Relaxed structures: AlP/In0.75Al0.25P on GaAs(001)

Each layer is strained to the substrate's lattice, and an alloy is one quasirandom cell.

A superlattice of the two layers (Al29In19P48), relaxed in r2SCAN:
96
Lattice="7.9917 0 0 0 7.9917 0 0 0 33.5131" pbc="T T T"
Al 0.004 7.986 0.634
Al 0.005 4 0.668
Al 3.992 4 0.673
Al 3.992 7.986 0.659
P 1.997 3.998 1.983
P 5.996 3.999 1.974
P 1.992 7.989 1.966
P 6 7.987 1.957
Al 1.996 1.995 3.282
Al 5.996 1.995 3.275
Al 1.996 5.996 3.287
Al 5.996 5.996 3.283
P 3.998 1.996 4.59
P 7.99 1.997 4.593
P 3.997 5.995 4.594
P 7.991 5.995 4.597
Al 0 0.001 5.905
Al 3.997 0.001 5.903
Al 0 3.995 5.905
Al 3.997 3.995 5.905
P 1.998 0 7.212
P 5.994 0 7.213
P 1.997 3.995 7.218
P 5.995 3.995 7.219
Al 1.996 1.994 8.527
Al 5.996 1.994 8.527
Al 1.996 5.997 8.527
Al 5.996 5.997 8.527
P 0 1.988 9.843
P 3.996 1.994 9.832
P 0 6.004 9.843
P 3.996 5.998 9.833
Al 3.997 0.001 11.149
Al 0 3.995 11.136
Al 3.997 3.995 11.135
Al 0 0.001 11.177
P 1.997 3.995 12.437
P 5.995 3.994 12.441
P 2.015 0.001 12.48
P 5.977 0.002 12.484
Al 2.01 2.017 13.772
Al 5.982 2.017 13.779
Al 2.01 5.974 13.768
Al 5.982 5.974 13.772
P 0.004 2.001 15.04
P 0.002 5.991 15.031
P 3.992 2.101 15.1
P 3.994 5.89 15.091
Al 3.992 4 16.533
In 3.99 7.987 16.518
In 0.007 4.001 16.584
In 0.007 7.988 16.575
P 2.126 4.01 17.984
P 5.869 4.001 17.962
P 2.025 7.977 18.075
P 5.968 7.988 18.053
In 2.066 2.019 19.543
In 5.928 2.02 19.531
In 5.931 5.972 19.545
In 2.068 5.972 19.594
P 7.987 2.011 20.958
P 7.973 5.984 21.003
P 4.003 2 21.178
P 4.027 5.992 21.222
Al 4.016 0.02 22.508
In 7.964 0.022 22.499
Al 4.017 3.977 22.504
In 7.964 3.977 22.503
P 2.105 0.001 23.874
P 2.099 3.994 23.852
P 5.876 0.103 23.973
P 5.885 3.893 23.951
In 2.055 2.012 25.394
Al 5.937 2.013 25.39
In 2.061 5.98 25.39
In 5.935 5.981 25.387
P 7.89 1.999 26.723
P 0.002 5.997 26.822
P 4.102 2.098 26.898
P 3.999 5.895 26.999
In 7.971 0.029 28.308
In 7.972 3.971 28.308
In 4.015 0.025 28.361
Al 4.015 3.973 28.357
P 2.086 3.968 29.73
P 1.981 0.021 29.832
P 5.904 3.988 29.774
P 6.01 0.005 29.876
In 2.009 2.022 31.345
In 2.01 5.965 31.296
In 5.984 5.965 31.345
In 5.984 2.023 31.359
P 0.005 2.016 32.883
P 3.992 2.003 32.906
P 0.014 5.973 32.861
P 3.983 5.987 32.883
